Relaxed structures from a DFT study of the reaction Ga-O + H2O → Ga-OH + H-O of one molecule with one Ga-O bond in amorphous Ga2O3

They can include metastable forms, forms that only their symmetry keeps from distorting, and reference structures, such as a clean host or a free molecule. Many lattices were held, and may come from another functional. Learned potentials proposed many of the starting structures, and made any amorphous part.

A cell of the film after the reaction (42 Ga, 2 H and 64 O atoms), relaxed in r2SCAN+rVV10:
108
Lattice="10.8116 -0.0692 -0.0352 -0.0692 10.5861 -0.1108 -0.0352 -0.1108 10.7491" pbc="T T T"
O 6.167 0.824 0.126
Ga 0.975 3.163 0.06
Ga 9.837 0.397 0.198
Ga 7.04 2.589 0.249
O 10.702 9.262 0.212
O 4.376 6.507 0.329
Ga 2.533 6.443 0.581
O 8.583 1.695 0.837
O 1.361 5.036 0.764
Ga 8.046 5.527 0.922
O 7.908 9.676 1.002
O 7.106 7.085 1.28
O 4.116 2.074 1.386
Ga 4.913 0.286 1.473
O 1.943 9.763 1.608
O 6.532 3.727 1.712
Ga 5.312 7.347 1.687
O 0.667 2.957 2.003
O 4.76 9.07 2.058
O 10.149 0.279 2.199
O 2.639 7.134 2.324
O 9.89 7.714 2.341
Ga 8.114 8.341 2.304
Ga 0.218 9.307 2.269
Ga 8.051 0.606 2.416
Ga 4.749 3.467 2.392
Ga 1.453 4.537 2.547
O 8.725 5.051 2.595
O 6.213 0.815 2.822
O 3.286 4.534 2.799
Ga 2.984 9.008 2.99
Ga 10.445 1.884 3.076
O 5.338 6.256 3.243
Ga 7.552 3.68 3.36
O 8.648 2.176 3.535
Ga 9.681 6.338 3.632
O 8.215 9.771 3.588
O 3.698 0.241 3.72
Ga 3.532 6.239 3.763
O 0.517 5.378 3.863
O 1.176 9.127 3.862
O 5.651 3.492 4.02
O 7.82 7.317 4.089
Ga 5.465 0.19 4.366
O 3.55 8.04 4.523
O 0.561 1.391 4.6
Ga 6.499 6.173 4.729
Ga 2.406 1.073 4.786
O 7.686 4.711 5.025
Ga 7.826 9.005 5.195
O 5.962 9.315 5.225
O 2.856 5.5 5.343
O 10.254 7.033 5.286
O 3.104 2.614 5.4
Ga 4.871 2.918 5.574
Ga 1.079 6.038 5.611
Ga 1.142 9.046 5.658
O 5.795 1.352 5.788
Ga 4.607 8.296 5.991
O 2.425 10.397 6.028
O 5.344 6.581 6.111
Ga 10.31 1.117 6.174
O 9.941 2.975 6.258
O 8.516 0.34 6.462
Ga 8.404 3.877 6.494
O 10.613 9.878 6.475
O 1.688 7.602 6.621
H 2.723 3.267 6.809
O 8.223 8.181 6.774
Ga 3.81 5.397 6.932
O 5.084 4.062 6.997
Ga 9.565 6.725 7.009
O 0.257 5.392 7.117
Ga 6.994 1.095 7.18
O 0.84 1.719 7.505
O 2.469 3.932 7.526
Ga 0.568 3.599 7.554
O 3.973 8.809 7.631
O 7.383 2.858 7.672
O 8.601 5.271 7.702
Ga 9.277 9.447 7.704
Ga 2.209 0.556 7.814
Ga 2.339 7.904 8.321
O 6.425 -0.119 8.371
O 3.87 1.141 8.385
O 3.583 6.407 8.445
O 10.156 7.851 8.366
Ga 6.17 4.074 8.533
O 1.725 9.675 8.802
Ga 4.635 10.055 8.828
H 2.635 3.459 9.048
O 6.432 5.759 9.07
O 10.717 3.608 9.302
Ga 9.303 4.754 9.346
O 8.788 10.29 9.277
Ga 5.133 6.902 9.418
O 5.557 2.991 9.861
O 5.621 8.636 9.858
O 2.638 3.095 9.987
O 1.618 7.312 10.022
Ga 7.076 9.871 10.032
Ga 10.57 7.541 10.117
Ga 4.071 1.915 10.174
O 8.003 4.031 10.414
O 3.701 -0.038 10.616
O 0.668 1.159 10.588
O 9.457 6.152 10.562
Ga 1.715 10.185 10.618

A cell of the film after the gas was taken out (42 Ga and 63 O atoms), relaxed in r2SCAN+rVV10:
105
Lattice="10.8116 -0.0692 -0.0352 -0.0692 10.5861 -0.1108 -0.0352 -0.1108 10.7491" pbc="T T T"
O 6.156 0.851 0.102
Ga 9.827 0.394 0.247
Ga 1.016 3.087 0.193
O 10.687 9.218 0.249
Ga 6.986 2.625 0.253
O 4.467 6.475 0.29
Ga 2.605 6.385 0.549
O 8.553 1.724 0.813
O 1.453 4.968 0.79
Ga 8.091 5.532 1.014
O 7.905 9.687 0.994
O 4.024 2.136 1.276
O 7.139 7.102 1.303
Ga 4.853 0.34 1.401
O 1.916 9.798 1.644
Ga 5.325 7.395 1.662
O 6.499 3.72 1.75
O 4.754 9.115 2.004
O 0.654 2.957 2.105
O 10.118 0.283 2.206
O 2.737 7.17 2.251
Ga 8.125 8.365 2.342
Ga 0.197 9.313 2.301
Ga 7.975 0.647 2.371
Ga 4.714 3.441 2.385
O 9.881 7.699 2.438
Ga 1.489 4.529 2.6
O 8.696 5.046 2.703
O 6.133 0.886 2.774
O 3.323 4.59 2.758
Ga 2.99 9.028 2.971
Ga 10.37 1.883 3.133
O 5.378 6.34 3.251
Ga 7.46 3.679 3.441
O 8.561 2.171 3.505
O 8.149 9.834 3.558
O 3.655 0.266 3.684
Ga 3.556 6.288 3.722
Ga 9.702 6.304 3.733
O 0.609 5.45 3.887
O 1.139 8.992 3.877
O 5.56 3.473 4.045
O 7.896 7.394 4.191
Ga 5.409 0.298 4.344
O 3.551 8.089 4.518
O 0.512 1.239 4.566
Ga 6.531 6.26 4.726
Ga 2.357 1.091 4.751
O 7.557 4.72 5.11
O 2.93 2.699 5.245
Ga 7.809 9.204 5.228
O 5.942 9.426 5.203
O 2.952 5.548 5.295
Ga 4.66 2.974 5.587
O 10.139 6.478 5.567
Ga 1.172 9.019 5.672
O 5.662 1.424 5.811
Ga 1.109 5.776 5.768
O 9.905 2.963 5.974
Ga 4.608 8.402 5.968
O 2.433 10.378 5.984
O 5.384 6.688 6.122
Ga 10.33 1.195 6.168
O 8.467 0.358 6.43
Ga 8.478 3.863 6.475
O 10.602 9.895 6.465
O 1.566 7.526 6.654
O 8.134 8.318 6.818
Ga 3.894 5.6 6.855
Ga 6.932 1.15 7.139
O 4.784 4.021 7.104
Ga 9.24 6.859 7.11
O 1.503 4.904 7.338
O 0.905 1.69 7.512
O 7.335 2.92 7.63
O 3.93 8.857 7.609
O 8.98 5.162 7.724
Ga 9.307 9.529 7.743
Ga 2.235 0.458 7.795
Ga 1.226 3.37 8.181
O 3.872 1.126 8.338
Ga 2.332 7.859 8.32
O 6.428 -0.08 8.352
O 10.053 7.855 8.428
Ga 6.082 4.078 8.477
O 3.648 6.452 8.45
O 6.498 5.802 8.772
O 1.678 9.622 8.803
Ga 4.647 10.068 8.834
O 8.802 10.358 9.292
Ga 9.347 4.651 9.449
Ga 5.232 6.894 9.395
O 10.666 3.437 9.46
O 2.405 3.045 9.681
O 5.667 8.641 9.825
O 5.486 3.059 9.861
Ga 3.926 2.044 10.045
O 1.621 7.254 10.021
Ga 7.086 9.917 10.023
Ga 10.58 7.5 10.155
O 7.914 4.099 10.446
O 3.67 -0.042 10.572
O 9.521 6.082 10.639
Ga 1.707 10.146 10.629
O 0.676 1.104 10.658

A cell of the film with the gas or its products, at a minimum along the reaction's path (42 Ga, 2 H and 64 O atoms), relaxed in r2SCAN+rVV10:
108
Lattice="11.1142 0.0982 0.0598 0.1027 10.4354 0.2634 0.0527 0.2653 10.5203" pbc="T T T"
O 9.524 6.338 0.246
H 6.47 2.291 0.321
O 7.473 1.868 0.461
O 10.368 9.063 0.489
Ga 3.88 10.081 0.806
O 5.675 9.831 0.963
H 7.984 2.486 1.115
Ga 10.557 0.439 1.196
O 0.481 1.955 1.17
O 7.559 8.123 1.177
Ga 2.668 4.771 1.303
Ga 6.757 6.393 1.348
Ga 9.359 7.781 1.31
O 5.071 7.027 1.614
O 1.158 9.838 1.709
O 0.982 5.53 1.789
Ga 2.025 1.68 2.133
O 3.131 3.107 2.066
O 3.369 0.27 2.206
O 8.601 2.897 2.401
Ga 6.595 9.149 2.559
O 9.434 10.468 2.784
O 3.577 5.361 2.865
O 10.235 7.539 2.895
O 2.244 7.825 2.883
O 6.407 0.485 3.02
O 7.464 5.876 2.961
Ga 8.117 1.282 3.172
Ga 0.791 6.699 3.255
Ga 3.959 7.144 3.309
Ga 4.203 3.714 3.527
Ga 7.785 4.118 3.452
Ga 1.789 9.599 3.523
O 6.038 3.455 3.624
O 5.077 8.66 3.599
O 1.383 1.06 3.734
O 7.794 8.499 3.864
Ga 4.7 10.491 3.954
Ga 9.633 8.933 4.123
O 4.163 1.823 4.406
Ga 7.634 6.792 4.64
O 0.403 8.881 4.585
O 0.687 5.657 4.812
O 7.906 1.928 4.924
O 3.147 9.829 5.007
Ga 5.976 2.19 5.072
O 8.448 4.782 5.093
O 3.303 6.789 5.121
Ga 2.453 1.383 5.302
O 4.052 4.345 5.325
O 9.275 7.236 5.502
O 1.771 3.203 5.614
Ga 2.362 5.099 5.645
O 9.475 10.113 5.593
O 5.986 0.411 5.756
Ga 10.175 5.538 5.838
O 6.267 6.543 5.841
Ga 3.198 8.297 6.097
O 0.789 0.832 6.436
Ga 5.415 4.951 6.367
Ga 11.236 9.726 6.356
Ga 8.259 3.241 6.526
O 6.362 3.364 6.478
Ga 7.952 10.583 6.521
Ga 0.402 2.655 6.693
O 10.069 3.788 6.652
O 3.315 0.864 7.024
O 1.617 8.499 7.014
O 4.633 8.506 7.232
O 7.498 8.88 7.268
O 8.488 1.541 7.404
Ga 9.06 7.733 7.354
Ga 4.977 10.295 7.371
O 2.179 5.654 7.485
O 10.527 6.381 7.534
Ga 6.253 7.399 7.661
O 10.268 9.051 7.883
Ga 0.985 7.067 7.956
O 3.966 3.449 8.116
O 5.359 5.675 8.094
O 7.975 6.532 8.23
Ga 1.987 0.855 8.318
O 1.135 2.524 8.395
O 5.606 0.565 8.644
O 7.833 3.763 8.666
Ga 2.926 4.699 8.888
Ga 4.553 2.065 9.124
Ga 8.263 1.9 9.259
Ga 6.103 4.482 9.313
O 0.976 10.1 9.331
Ga 10.133 10.156 9.342
Ga 8.695 5.387 9.514
O 5.878 8.018 9.483
O 8.28 10.369 9.669
O 1.062 7.203 9.816
O 3.12 1.166 9.891
O 10.057 1.528 9.921
O 10.271 4.447 9.889
Ga 0.288 2.918 9.986
Ga 6.681 9.62 9.979
O 5.443 3.109 10.333
O 1.675 4.339 10.265
O 3.73 5.732 10.307
Ga 4.399 7.431 10.434
O 7.101 5.381 10.626
Ga 0.181 5.726 10.645
O 3.191 8.806 10.615
Ga 1.305 8.892 10.717

A cell of the film with the gas or its products, at a minimum along the reaction's path (42 Ga, 2 H and 64 O atoms), relaxed in r2SCAN+rVV10:
108
Lattice="11.1142 0.0982 0.0598 0.1027 10.4354 0.2634 0.0527 0.2653 10.5203" pbc="T T T"
Ga 0.059 5.443 0.139
H 6.279 2.292 0.417
O 9.429 6.247 0.355
O 10.337 9.038 0.447
O 7.588 1.731 0.526
Ga 3.813 10.004 0.851
H 8.043 2.508 0.958
O 5.627 9.843 0.959
Ga 10.55 0.43 1.135
O 0.471 1.94 1.133
O 7.536 8.162 1.178
Ga 2.633 4.79 1.331
Ga 9.335 7.774 1.307
Ga 6.727 6.426 1.352
O 5.036 7.054 1.62
O 1.132 9.805 1.687
O 0.96 5.577 1.785
Ga 1.989 1.702 2.142
O 3.097 3.122 2.087
O 3.324 0.25 2.233
O 8.658 3.022 2.392
Ga 6.585 9.207 2.55
O 9.447 10.525 2.756
O 3.562 5.365 2.891
O 10.234 7.597 2.888
O 2.265 7.841 2.895
O 6.365 0.546 2.977
Ga 8.076 1.376 2.986
O 7.434 5.967 2.989
Ga 0.785 6.745 3.268
Ga 3.97 7.152 3.316
Ga 7.783 4.201 3.415
Ga 4.209 3.721 3.539
Ga 1.805 9.616 3.508
O 6.051 3.476 3.59
O 5.095 8.676 3.614
O 1.371 1.067 3.745
O 7.813 8.62 3.859
Ga 4.699 10.503 3.971
Ga 9.67 9.03 4.081
O 4.172 1.842 4.397
Ga 7.614 6.937 4.622
O 0.437 8.877 4.577
O 7.924 1.857 4.839
O 0.709 5.661 4.8
Ga 6.01 2.187 5.025
O 3.159 9.854 5.037
O 8.51 4.709 5.064
O 3.333 6.802 5.134
Ga 2.471 1.385 5.303
O 4.09 4.348 5.359
O 9.265 7.211 5.475
O 1.807 3.206 5.614
Ga 2.395 5.115 5.628
O 9.534 10.108 5.613
O 5.987 0.41 5.731
Ga 10.173 5.511 5.798
O 6.298 6.576 5.827
Ga 3.236 8.309 6.112
Ga 8.332 3.146 6.33
Ga 5.501 4.967 6.35
Ga 0.159 9.601 6.306
O 6.431 3.367 6.421
O 0.822 0.822 6.467
Ga 7.967 10.563 6.47
Ga 0.446 2.661 6.703
O 10.093 3.758 6.665
O 1.646 8.471 7.022
O 3.352 0.933 7.051
O 4.657 8.544 7.249
O 7.523 8.853 7.213
Ga 9.076 7.69 7.337
O 8.468 1.539 7.368
Ga 4.998 10.335 7.374
O 2.192 5.604 7.492
O 10.544 6.354 7.477
Ga 6.276 7.404 7.678
Ga 0.982 7.029 7.938
O 10.295 8.999 7.876
O 5.378 5.713 8.063
Ga 1.994 0.838 8.313
O 7.994 6.541 8.282
O 1.234 2.567 8.396
O 4.221 3.521 8.415
O 5.644 0.57 8.659
O 7.685 3.717 8.804
Ga 2.887 4.668 8.916
Ga 8.217 1.883 9.246
Ga 4.594 1.969 9.297
Ga 5.93 4.423 9.347
O 0.977 10.084 9.316
Ga 10.121 10.141 9.297
O 5.874 8.022 9.497
Ga 8.578 5.313 9.563
O 8.271 10.343 9.611
O 10.079 1.514 9.837
O 10.237 4.441 9.843
O 0.994 7.169 9.8
O 3.099 1.113 9.923
Ga 0.266 2.915 9.948
Ga 6.685 9.61 10.01
O 1.642 4.342 10.29
O 3.736 5.698 10.322
Ga 4.394 7.405 10.421
O 5.457 3.001 10.569
O 6.957 5.39 10.643
O 3.153 8.751 10.605
Ga 1.265 8.857 10.692

A cell of the film after the reaction (42 Ga, 2 H and 64 O atoms), relaxed in r2SCAN+rVV10:
108
Lattice="11.1142 0.0982 0.0598 0.1027 10.4354 0.2634 0.0527 0.2653 10.5203" pbc="T T T"
O 9.437 6.259 0.338
H 6.29 2.301 0.394
O 7.581 1.748 0.515
O 10.341 9.039 0.455
Ga 3.819 10.012 0.847
H 8.047 2.503 0.975
O 5.632 9.839 0.962
Ga 10.55 0.43 1.146
O 0.471 1.942 1.14
O 7.538 8.154 1.175
Ga 2.635 4.788 1.326
Ga 6.735 6.415 1.345
Ga 9.336 7.773 1.309
O 5.045 7.043 1.62
O 1.135 9.808 1.691
O 0.961 5.572 1.784
Ga 1.992 1.701 2.142
O 3.103 3.12 2.08
O 3.328 0.254 2.231
O 8.662 3.001 2.406
Ga 6.588 9.194 2.553
O 9.446 10.514 2.765
O 3.559 5.364 2.889
O 10.236 7.587 2.889
O 2.264 7.839 2.897
O 6.378 0.534 2.988
Ga 8.088 1.362 3.026
O 7.45 5.947 2.975
Ga 0.787 6.74 3.266
Ga 3.97 7.15 3.316
Ga 7.788 4.184 3.424
Ga 4.208 3.72 3.534
Ga 1.803 9.615 3.511
O 6.049 3.477 3.596
O 5.089 8.675 3.609
O 1.372 1.068 3.745
O 7.812 8.593 3.857
Ga 4.701 10.504 3.966
Ga 9.664 9.013 4.09
O 4.17 1.841 4.396
Ga 7.63 6.902 4.62
O 0.433 8.877 4.579
O 0.707 5.659 4.801
O 7.919 1.877 4.862
Ga 6.003 2.192 5.035
O 3.158 9.854 5.036
O 8.489 4.737 5.076
O 3.332 6.798 5.134
Ga 2.468 1.386 5.304
O 4.081 4.344 5.354
O 9.276 7.221 5.477
O 1.796 3.204 5.619
Ga 2.388 5.11 5.63
O 9.526 10.112 5.61
O 5.986 0.414 5.736
Ga 10.175 5.516 5.804
O 6.293 6.58 5.819
Ga 3.232 8.308 6.108
Ga 5.484 4.979 6.342
Ga 0.154 9.602 6.305
Ga 8.306 3.174 6.38
O 6.409 3.376 6.43
O 0.818 0.821 6.467
Ga 7.966 10.572 6.48
Ga 0.43 2.655 6.702
O 10.084 3.763 6.659
O 1.643 8.472 7.02
O 3.349 0.934 7.051
O 4.653 8.542 7.246
O 7.52 8.86 7.219
Ga 9.074 7.698 7.337
O 8.469 1.542 7.377
Ga 4.993 10.332 7.372
O 2.19 5.607 7.491
O 10.542 6.356 7.486
Ga 6.273 7.411 7.672
Ga 0.983 7.033 7.939
O 10.293 9.005 7.876
O 5.372 5.719 8.059
Ga 1.988 0.839 8.312
O 7.991 6.539 8.267
O 1.22 2.562 8.395
O 4.213 3.524 8.393
O 5.64 0.566 8.657
O 7.708 3.725 8.766
Ga 2.893 4.674 8.914
Ga 8.229 1.884 9.252
Ga 4.59 1.974 9.275
Ga 5.948 4.423 9.321
O 0.979 10.08 9.318
Ga 10.124 10.139 9.305
O 5.874 8.023 9.494
Ga 8.589 5.324 9.552
O 8.274 10.344 9.618
O 10.082 1.51 9.847
O 1.001 7.172 9.802
O 3.101 1.118 9.919
O 10.237 4.439 9.85
Ga 0.269 2.914 9.954
Ga 6.686 9.611 10.009
O 1.645 4.341 10.285
O 3.732 5.703 10.32
Ga 4.397 7.407 10.424
O 5.465 3.009 10.536
O 6.969 5.384 10.627
O 3.157 8.754 10.612
Ga 0.117 5.71 10.655
Ga 1.27 8.859 10.698

A cell of the film with the gas or its products, at a minimum along the reaction's path (42 Ga, 2 H and 64 O atoms), relaxed in r2SCAN+rVV10:
108
Lattice="11.1142 0.0982 0.0598 0.1027 10.4354 0.2634 0.0527 0.2653 10.5203" pbc="T T T"
Ga 11.142 5.544 0.229
O 9.392 6.26 0.352
O 10.246 9.053 0.462
Ga 3.726 9.907 0.93
O 5.539 9.733 0.951
O 0.437 1.852 1.127
Ga 10.485 0.374 1.204
O 7.453 8.048 1.156
Ga 6.696 6.276 1.314
Ga 9.265 7.763 1.337
Ga 2.564 4.752 1.374
O 5.014 6.931 1.675
O 1.07 9.733 1.723
O 0.947 5.635 1.778
O 3.122 3.056 2.027
Ga 1.983 1.65 2.118
O 3.271 0.187 2.297
O 8.488 2.84 2.37
Ga 6.488 9.075 2.54
O 9.356 10.452 2.791
O 6.303 0.438 2.936
O 7.448 5.823 2.937
O 10.193 7.561 2.9
H 10.116 3.215 3.003
O 3.448 5.295 2.97
O 2.223 7.807 3.002
Ga 7.979 1.255 3.115
Ga 0.733 6.702 3.305
Ga 3.914 7.078 3.377
Ga 7.736 4.066 3.463
Ga 1.736 9.587 3.547
Ga 4.122 3.649 3.572
O 10.708 3.765 3.566
O 5.004 8.615 3.633
O 1.305 1.073 3.73
O 5.964 3.459 3.682
O 7.737 8.481 3.824
H 0.224 3.065 3.934
Ga 9.579 8.932 4.129
Ga 4.676 10.441 4.053
O 4.071 1.803 4.411
Ga 7.59 6.777 4.599
O 0.35 8.891 4.618
O 7.785 1.812 4.922
O 0.682 5.746 4.918
Ga 5.891 2.174 5.108
O 8.322 4.73 5.148
O 3.075 9.82 5.092
O 3.316 6.714 5.207
Ga 2.367 1.337 5.33
O 3.989 4.248 5.415
O 9.214 7.195 5.476
O 1.685 3.172 5.609
O 9.406 10.052 5.626
O 5.817 0.329 5.664
Ga 2.321 5.061 5.674
Ga 10.11 5.465 5.791
O 6.218 6.565 5.792
Ga 3.094 8.242 6.125
Ga 5.416 4.972 6.29
O 0.726 0.805 6.449
Ga 11.165 9.692 6.41
O 6.266 3.317 6.526
Ga 7.846 10.564 6.471
Ga 8.192 3.24 6.592
O 10.026 3.728 6.637
Ga 0.356 2.615 6.747
O 3.257 0.929 7.081
O 1.521 8.409 7.059
Ga 8.999 7.736 7.328
O 4.528 8.441 7.255
O 7.406 8.876 7.262
Ga 4.838 10.231 7.321
O 8.325 1.484 7.425
O 10.434 6.345 7.499
O 2.14 5.493 7.564
Ga 6.176 7.357 7.672
Ga 0.918 6.925 7.949
O 10.163 9.077 7.94
O 5.327 5.618 8.034
O 7.917 6.607 8.287
Ga 2.008 0.876 8.443
O 1.143 2.543 8.444
O 7.886 3.833 8.53
O 5.522 0.307 8.601
O 4.288 3.446 8.866
Ga 2.879 4.616 9.019
Ga 6.058 4.272 9.198
Ga 7.979 1.909 9.256
O 0.875 10.194 9.396
Ga 9.967 10.234 9.352
Ga 4.798 1.777 9.456
Ga 8.599 5.385 9.509
O 5.787 7.895 9.515
O 0.915 7.166 9.792
O 8.132 10.418 9.849
O 9.837 1.601 9.946
O 10.215 4.475 9.854
O 3.162 1.103 10.015
Ga 0.151 2.901 9.99
Ga 6.598 9.483 9.987
O 6.376 2.491 10.069
O 1.578 4.29 10.35
O 3.626 5.696 10.396
Ga 4.324 7.364 10.492
O 6.945 5.265 10.56
O 3.057 8.697 10.64
Ga 1.162 8.847 10.669

A cell of the film with the gas or its products, at a minimum along the reaction's path (42 Ga, 2 H and 64 O atoms), relaxed in r2SCAN+rVV10:
108
Lattice="11.1142 0.0982 0.0598 0.1027 10.4354 0.2634 0.0527 0.2653 10.5203" pbc="T T T"
Ga 11.161 5.516 0.252
O 9.432 6.277 0.333
O 10.288 9.021 0.472
O 5.565 9.694 0.949
Ga 3.751 9.902 0.899
Ga 10.519 0.355 1.191
O 0.411 1.899 1.184
O 7.466 7.979 1.197
Ga 2.576 4.73 1.394
Ga 9.281 7.749 1.356
Ga 6.743 6.173 1.462
H 9.06 3.009 1.619
O 5.062 6.881 1.741
O 1.114 9.762 1.708
O 0.901 5.492 1.855
Ga 1.988 1.649 2.137
O 8.262 2.837 2.143
O 3.139 3.048 2.05
O 3.294 0.21 2.253
Ga 6.504 9.035 2.546
O 9.381 10.455 2.774
O 6.333 0.423 2.932
O 10.243 7.602 2.897
O 3.427 5.294 2.994
O 2.213 7.798 2.982
Ga 8 1.209 3.095
O 7.484 5.757 3.077
Ga 0.743 6.678 3.324
Ga 3.913 7.078 3.4
H 10.612 4.051 3.469
Ga 4.19 3.674 3.576
O 4.999 8.635 3.616
Ga 1.733 9.574 3.556
O 1.336 1.05 3.743
O 6.021 3.498 3.671
Ga 7.969 4.014 3.723
O 9.858 4.539 3.829
O 7.736 8.472 3.853
Ga 4.662 10.461 3.972
Ga 9.571 8.898 4.172
O 4.148 1.778 4.417
O 0.343 8.905 4.638
O 7.937 2.171 4.695
Ga 7.553 6.781 4.684
O 0.765 5.741 4.935
Ga 5.996 2.199 5.068
O 3.101 9.82 5.077
O 3.331 6.75 5.21
Ga 2.426 1.353 5.315
O 4.063 4.273 5.413
O 8.064 4.841 5.515
O 9.244 7.206 5.469
O 1.759 3.167 5.626
O 9.385 10.138 5.596
O 6.033 0.393 5.702
Ga 2.393 5.071 5.677
Ga 10.097 5.394 5.654
O 6.126 6.645 5.827
Ga 3.131 8.263 6.151
Ga 5.537 4.93 6.294
Ga 11.178 9.7 6.412
O 0.784 0.787 6.476
O 6.242 3.21 6.608
O 10.04 3.69 6.591
Ga 7.905 10.442 6.633
Ga 0.388 2.615 6.705
Ga 8.185 3.295 6.719
O 3.324 0.939 7.057
O 1.541 8.405 7.072
O 4.571 8.493 7.259
O 7.453 8.79 7.342
Ga 4.927 10.273 7.268
O 8.346 1.474 7.421
Ga 9.055 7.618 7.358
O 10.476 6.277 7.479
O 2.204 5.501 7.571
Ga 6.175 7.321 7.705
Ga 0.945 6.896 7.936
O 10.15 9.07 7.901
O 5.383 5.56 8.058
O 7.937 6.542 8.322
Ga 2.012 0.839 8.37
O 1.147 2.515 8.429
O 5.582 0.28 8.589
O 7.924 3.785 8.613
O 4.305 3.436 8.925
Ga 2.923 4.628 9.027
Ga 7.988 1.847 9.273
Ga 6.074 4.238 9.262
Ga 4.81 1.743 9.408
O 0.906 10.154 9.385
Ga 10.015 10.184 9.361
O 5.794 7.863 9.529
Ga 8.606 5.36 9.575
O 0.942 7.13 9.803
O 8.169 10.361 9.845
O 3.176 1.053 9.953
O 9.87 1.551 9.968
Ga 0.204 2.874 9.985
Ga 6.622 9.439 9.986
O 6.384 2.433 10.079
O 10.154 4.375 10.076
O 1.588 4.291 10.326
O 3.645 5.682 10.437
O 6.962 5.236 10.624
Ga 4.381 7.331 10.561
O 3.089 8.65 10.687
Ga 1.202 8.823 10.674

A cell of the film after the reaction (42 Ga, 2 H and 64 O atoms), relaxed in r2SCAN+rVV10:
108
Lattice="11.1142 0.0982 0.0598 0.1027 10.4354 0.2634 0.0527 0.2653 10.5203" pbc="T T T"
Ga 0.083 5.421 0.204
O 9.432 6.182 0.465
O 10.284 9.036 0.479
O 5.559 9.695 0.883
Ga 3.746 9.916 0.909
Ga 10.53 0.422 1.191
O 0.47 1.921 1.168
O 7.49 7.991 1.186
Ga 9.306 7.742 1.347
Ga 2.616 4.731 1.393
Ga 6.707 6.239 1.393
H 7.568 2.994 1.556
O 5.034 6.95 1.664
O 1.107 9.782 1.716
O 0.926 5.481 1.88
O 3.184 3.044 2.045
Ga 2.027 1.655 2.146
O 3.318 0.174 2.291
O 8.239 2.869 2.258
Ga 6.504 9.081 2.473
O 6.288 0.447 2.843
O 9.425 10.558 2.816
O 10.268 7.614 2.902
O 2.27 7.81 2.918
O 3.524 5.285 2.963
Ga 7.936 1.209 3.147
O 7.28 5.86 3.11
Ga 0.801 6.721 3.321
H 10.342 4.295 3.365
Ga 3.957 7.077 3.368
Ga 1.803 9.586 3.543
Ga 4.214 3.647 3.59
O 5.078 8.599 3.62
O 1.356 1.056 3.745
O 6.039 3.335 3.677
Ga 7.791 4.155 3.715
O 7.809 8.619 3.803
O 9.648 4.611 3.96
Ga 9.674 9.008 4.08
Ga 4.72 10.419 4.065
O 4.1 1.785 4.426
Ga 7.468 7.003 4.633
O 0.422 8.878 4.626
O 7.832 1.768 4.913
O 0.82 5.701 4.883
O 3.13 9.793 5.088
Ga 5.896 2.128 5.178
O 3.315 6.758 5.163
Ga 2.409 1.363 5.331
O 4.191 4.31 5.403
O 9.141 7.054 5.48
O 5.859 0.233 5.602
O 7.642 4.609 5.564
O 9.467 9.998 5.646
O 1.8 3.2 5.674
Ga 2.487 5.07 5.694
Ga 10.207 5.452 5.683
O 6.121 6.732 5.816
Ga 5.78 4.865 6.239
Ga 3.146 8.237 6.152
O 0.757 0.824 6.449
Ga 11.228 9.68 6.432
O 9.987 3.722 6.531
Ga 7.901 10.514 6.478
Ga 0.365 2.657 6.695
Ga 8.147 3.176 6.737
O 6.149 2.977 6.786
O 3.297 0.93 7.07
O 1.572 8.421 7.09
Ga 9.058 7.664 7.326
O 4.524 8.448 7.341
O 7.466 8.846 7.295
Ga 4.871 10.232 7.297
O 10.533 6.332 7.421
O 8.427 1.403 7.465
O 2.248 5.53 7.58
Ga 6.199 7.326 7.674
O 10.21 9.029 7.947
O 5.513 5.519 7.996
Ga 0.975 6.92 7.966
Ga 2.013 0.883 8.4
O 1.135 2.547 8.417
O 7.995 6.606 8.377
O 5.611 0.311 8.553
O 7.94 3.768 8.619
O 4.338 3.454 9.01
Ga 2.938 4.628 9.033
Ga 6.107 4.231 9.245
Ga 8.011 1.833 9.293
Ga 4.854 1.749 9.434
O 0.893 10.203 9.395
Ga 10.005 10.194 9.352
O 5.832 7.84 9.514
Ga 8.64 5.364 9.572
O 10.269 4.471 9.846
O 0.931 7.155 9.826
Ga 6.628 9.446 9.917
O 8.18 10.362 9.899
O 3.2 1.083 9.964
O 9.874 1.579 10
Ga 0.209 2.901 9.989
O 6.432 2.423 10.148
O 1.628 4.29 10.351
O 3.646 5.721 10.409
Ga 4.346 7.384 10.493
O 3.074 8.708 10.618
O 7.002 5.18 10.67
Ga 1.188 8.863 10.677
